Relaxed structures: P21/m ZrSe3(001) on Pa-3 SrN2O6(100)

6 cells of ZrSe3(001) on 2 of SrN2O6(100), with [010] along [011]; the film is strained by +0.3% and −3.7% in the plane and +2.0% along its normal. The learned potential PET-MAD placed the film on the substrate, for up to three pairs of terminations. DFT then relaxed up to 6 Å on each side of the interface, with the rest of the substrate held and the rest of the film rigid, and the same atoms of each slab alone.

The strained slab of P21/m ZrSe3(001) alone (108 Se and 36 Zr atoms), relaxed in r2SCAN+rVV10:
144
Lattice="7.684 7.684 0 -7.684 7.684 0 0 0 40.32" pbc="T T F"
Se -0.547 3.166 7.349
Se 2.014 5.728 7.35
Se -4.389 7.008 7.349
Se -1.828 9.57 7.35
Se 1.12 1.503 7.359
Se 3.681 4.064 7.359
Se -2.721 5.345 7.359
Se 6.24 6.628 7.355
Se -0.161 7.907 7.359
Se 4.573 8.292 7.354
Se 2.399 10.47 7.355
Se 0.731 12.134 7.353
Zr -0.997 1.057 9.024
Zr 1.564 3.618 9.024
Zr -4.839 4.899 9.024
Zr 4.126 6.18 9.024
Zr -2.278 7.461 9.024
Zr 0.284 10.022 9.024
Se -2.918 2.978 9.972
Se -0.356 5.539 9.972
Se -6.76 6.82 9.972
Se 2.205 8.1 9.972
Se -4.198 9.381 9.972
Se -1.637 11.942 9.972
Se 0.283 2.339 11.046
Se 2.844 4.9 11.046
Se -3.559 6.181 11.046
Se 5.406 7.461 11.046
Se -0.998 8.742 11.046
Se 1.564 11.303 11.046
Zr -1.638 4.258 11.989
Zr 0.923 6.82 11.989
Zr -5.48 8.1 11.989
Zr 3.485 9.381 11.989
Zr -2.919 10.662 11.989
Zr -0.357 13.223 11.989
Se -3.697 3.86 13.664
Se 0.414 4.672 13.693
Se -1.136 6.421 13.664
Se 2.975 7.233 13.693
Se -7.539 7.702 13.664
Se -3.428 8.514 13.693
Se 1.426 8.982 13.664
Se 5.536 9.795 13.693
Se -4.978 10.263 13.664
Se -0.867 11.075 13.693
Se -2.416 12.824 13.664
Se 1.694 13.637 13.693
Se 0.378 2.329 16.983
Se -1.899 4.435 17.004
Se 2.939 4.89 16.983
Se -3.464 6.171 16.983
Se 0.663 6.996 17.004
Se 5.501 7.451 16.983
Se -5.741 8.277 17.004
Se -0.903 8.732 16.983
Se 3.224 9.557 17.004
Se -3.179 10.838 17.004
Se 1.659 11.293 16.983
Se -0.618 13.399 17.004
Zr -0.124 0.181 18.682
Zr 2.437 2.742 18.682
Zr -3.966 4.023 18.682
Zr 4.998 5.304 18.682
Zr -1.405 6.584 18.682
Zr 1.156 9.146 18.682
Se -2.044 2.102 19.626
Se 0.517 4.664 19.626
Se -5.886 5.944 19.626
Se 3.079 7.225 19.626
Se -3.325 8.506 19.626
Se -0.763 11.067 19.626
Se 1.157 1.464 20.703
Se 3.719 4.026 20.703
Se -2.685 5.306 20.703
Se 6.28 6.587 20.703
Se -0.123 7.868 20.703
Se 2.438 10.429 20.703
Zr -0.763 3.383 21.646
Zr 1.798 5.945 21.646
Zr -4.605 7.225 21.646
Zr 4.36 8.506 21.646
Zr -2.044 9.787 21.646
Zr 0.518 12.348 21.646
Se -2.822 2.985 23.322
Se -0.261 5.546 23.322
Se -6.664 6.827 23.322
Se 2.301 8.107 23.322
Se -4.103 9.388 23.322
Se -1.541 11.949 23.322
Se 1.289 3.797 23.35
Se 3.85 6.358 23.35
Se -2.553 7.639 23.35
Se 6.411 8.92 23.35
Se 0.008 10.2 23.35
Se 2.569 12.762 23.35
Se 1.253 1.454 26.64
Se 3.814 4.015 26.64
Se -2.589 5.296 26.64
Se 6.376 6.576 26.64
Se -0.028 7.857 26.64
Se 2.534 10.418 26.64
Se -1.023 3.56 26.661
Se 1.538 6.121 26.661
Se -4.865 7.402 26.661
Se 4.099 8.682 26.661
Se -2.304 9.963 26.661
Se 0.257 12.524 26.661
Zr -3.091 3.148 28.339
Zr -0.53 5.709 28.339
Zr -6.933 6.99 28.339
Zr 2.031 8.271 28.339
Zr -4.372 9.551 28.339
Zr -1.811 12.113 28.339
Se -1.169 1.228 29.289
Se 1.392 3.79 29.289
Se -5.011 5.07 29.289
Se 3.953 6.351 29.289
Se -2.45 7.632 29.289
Se 0.111 10.193 29.289
Se -1.811 4.431 30.347
Se 0.75 6.992 30.347
Se -5.653 8.273 30.347
Se 3.311 9.553 30.347
Se -3.092 10.834 30.347
Se -0.531 13.395 30.347
Zr 0.111 2.507 31.307
Zr 2.672 5.068 31.307
Zr -3.731 6.349 31.307
Zr 5.234 7.63 31.307
Zr -1.17 8.91 31.307
Zr 1.392 11.472 31.307
Se -0.339 0.401 32.983
Se -1.998 2.06 32.977
Se 2.222 2.962 32.983
Se -4.182 4.243 32.983
Se 0.563 4.621 32.977
Se 4.783 5.523 32.983
Se -5.841 5.902 32.977
Se -1.62 6.804 32.983
Se 3.124 7.183 32.977
Se -3.279 8.463 32.977
Se 0.941 9.365 32.983
Se -0.718 11.025 32.977
